Relaxed crystal structures

Tl3SeI (I4mm), relaxed in r2SCAN+rVV10:
{"group": "I4mm", "cell": {"a": 3.953, "c": 20.523}, "sites": [["Tl", "2a", 0, 0, 0], ["Tl", "2a", 0, 0, 0.1622], ["Tl", "2a", 0, 0, 0.7807], ["Se", "2a", 0, 0, 0.5911], ["I", "2a", 0, 0, 0.3727]]}

Tl3SeI (Cmcm), relaxed in r2SCAN+rVV10:
{"group": "Cmcm", "cell": {"a": 4.434, "b": 12.611, "c": 12.746}, "sites": [["Se", "4a", 0, 0, 0], ["I", "4c", 0, 0.2735, 0.25], ["Tl", "4c", 0, 0.9735, 0.25], ["Tl", "8f", 0, 0.6563, 0.0337]]}

Tl3SeI (R-3), relaxed in r2SCAN+rVV10:
{"group": "R-3", "cell": {"a": 7.429, "c": 22.049}, "sites": [["I", "6c", 0, 0, 0.3999], ["Se", "6c", 0, 0, 0.1765], ["Tl", "18f", 0.3467, 0.152, 0.2619]]}
